Relaxed crystal structures

AgOCN (P21/m), relaxed in rev-vdW-DF2:
{"group": "P2_1/m", "cell": {"a": 3.356, "b": 6.302, "c": 5.779, "beta": 90.49}, "sites": [["Ag", "2a", 0, 0, 0], ["C", "2e", 0.2917, 0.25, 0.415], ["O", "2e", 0.4332, 0.25, 0.6049], ["N", "2e", 0.1492, 0.25, 0.222]]}

TlOCN (Ima2), relaxed in rev-vdW-DF2:
{"group": "Ima2", "cell": {"a": 7.193, "b": 6.267, "c": 6.294}, "sites": [["Tl", "4a", 0, 0, 0], ["C", "4b", 0.25, 0.5004, 0.0246], ["N", "4b", 0.25, 0.6321, 0.163], ["O", "4b", 0.25, 0.3652, 0.8848]]}

Cd(OCN)2 (P-3m1), relaxed in rev-vdW-DF2:
{"group": "P-3m1", "cell": {"a": 3.56, "c": 9.587}, "sites": [["Cd", "1a", 0, 0, 0], ["N", "2d", "1/3", "2/3", 0.1246], ["C", "2d", "1/3", "2/3", 0.2532], ["O", "2d", "1/3", "2/3", 0.3756]]}

NbO2(OCN) (Cm), relaxed in rev-vdW-DF2:
{"group": "Cm", "cell": {"a": 5.486, "b": 5.452, "c": 6.377, "beta": 103.52}, "sites": [["Nb", "2a", 0.025, 0, 0.012], ["O", "4b", 0.2342, 0.2538, -0.0178], ["N", "2a", 0.0834, 0, 0.3453], ["C", "2a", -0.0115, 0, 0.4956], ["O", "2a", 0.8905, 0, 0.6457]]}

NbO2(OCN) (Pc), relaxed in rev-vdW-DF2:
{"group": "Pc", "cell": {"a": 6.391, "b": 5.372, "c": 5.405, "beta": 103.58}, "sites": [["Nb", "2a", 0.012, 0.2573, 0.025], ["O", "2a", -0.0327, 0.545, 0.1922], ["O", "2a", -0.0076, 0.0383, 0.28], ["N", "2a", 0.3438, 0.2706, 0.0837], ["C", "2a", 0.4947, 0.25, -0.0096], ["O", "2a", 0.6452, 0.2286, 0.8942]]}

TaO2(OCN) (Pc), relaxed in rev-vdW-DF2:
{"group": "Pc", "cell": {"a": 6.39, "b": 5.375, "c": 5.381, "beta": 103.51}, "sites": [["Ta", "2a", 0.01, 0.2508, 0.01], ["O", "2a", -0.0236, 0.5401, 0.2069], ["O", "2a", -0.0234, 0.0392, 0.2855], ["N", "2a", 0.3408, 0.2501, 0.0885], ["C", "2a", 0.4924, 0.2502, -0.0058], ["O", "2a", 0.6429, 0.2503, 0.8964]]}

TaO2(OCN) (Pc), relaxed in rVV10:
{"group": "Pc", "cell": {"a": 6.378, "b": 5.401, "c": 5.415, "beta": 104.53}, "sites": [["Ta", "2a", 0.01, 0.2527, 0.02], ["O", "2a", -0.0324, 0.5432, 0.2097], ["O", "2a", -0.0118, 0.0416, 0.3002], ["N", "2a", 0.3456, 0.2663, 0.1011], ["C", "2a", 0.4932, 0.2497, 0.0034], ["O", "2a", 0.64, 0.2321, 0.902]]}

NbO2(OCN) (P21/m), relaxed in rev-vdW-DF2:
{"group": "P2_1/m", "cell": {"a": 3.982, "b": 3.846, "c": 11.891, "beta": 91.33}, "sites": [["Nb", "2e", 0.0782, 0.25, 0.1116], ["O", "2e", 0.0132, 0.75, 0.0698], ["O", "2e", 0.5271, 0.25, 0.1108], ["N", "2e", 0.0312, 0.25, 0.2777], ["C", "2e", 0.8823, 0.25, 0.3661], ["O", "2e", 0.7452, 0.25, 0.4523]]}

NbO2(OCN) (P21), relaxed in rev-vdW-DF2:
{"group": "P2_1", "cell": {"a": 3.974, "b": 3.836, "c": 11.816, "beta": 90.68}, "sites": [["Nb", "2a", 0.0726, 0.25, 0.1129], ["O", "2a", 0.0101, 0.7504, 0.07], ["O", "2a", 0.5228, 0.2444, 0.1121], ["N", "2a", 0.0206, 0.286, 0.2798], ["C", "2a", 0.8776, 0.3992, 0.3628], ["O", "2a", 0.746, 0.5116, 0.4433]]}

TaO2(OCN) (P21), relaxed in rev-vdW-DF2:
{"group": "P2_1", "cell": {"a": 3.889, "b": 3.844, "c": 11.994, "beta": 89.81}, "sites": [["Ta", "2a", 0.0311, 0.25, 0.1133], ["O", "2a", 0.0053, 0.7454, 0.0687], ["O", "2a", 0.5114, 0.232, 0.1124], ["N", "2a", 0.002, 0.292, 0.2781], ["C", "2a", 0.8697, 0.4069, 0.3626], ["O", "2a", 0.7484, 0.5213, 0.4444]]}

Ca(OCN)2 (C2/m), relaxed in rev-vdW-DF2:
{"group": "C2/m", "cell": {"a": 10.861, "b": 3.697, "c": 5.291, "beta": 107.11}, "sites": [["Ca", "2a", 0, 0, 0], ["N", "4i", 0.6456, 0, 0.1883], ["C", "4i", 0.7611, 0, 0.2491], ["O", "4i", 0.8774, 0, 0.3099]]}

Ca(OCN)2 (Immm), relaxed in rev-vdW-DF2:
{"group": "Immm", "cell": {"a": 4.546, "b": 3.898, "c": 10.492}, "sites": [["Ca", "2a", 0, 0, 0], ["N", "4j", 0.5, 0, 0.3505], ["C", "4j", 0.5, 0, 0.2366], ["O", "4j", 0.5, 0, 0.1207]]}

TaO2(OCN) (P21), relaxed in r2SCAN:
{"group": "P2_1", "cell": {"a": 3.878, "b": 3.838, "c": 12.103, "beta": 89.89}, "sites": [["Ta", "2a", 0.0339, 0.25, 0.1114], ["O", "2a", 0.0056, 0.7474, 0.0681], ["O", "2a", 0.5121, 0.239, 0.1099], ["N", "2a", 0.0051, 0.279, 0.2743], ["C", "2a", 0.8735, 0.3756, 0.3597], ["O", "2a", 0.7529, 0.4714, 0.4424]]}
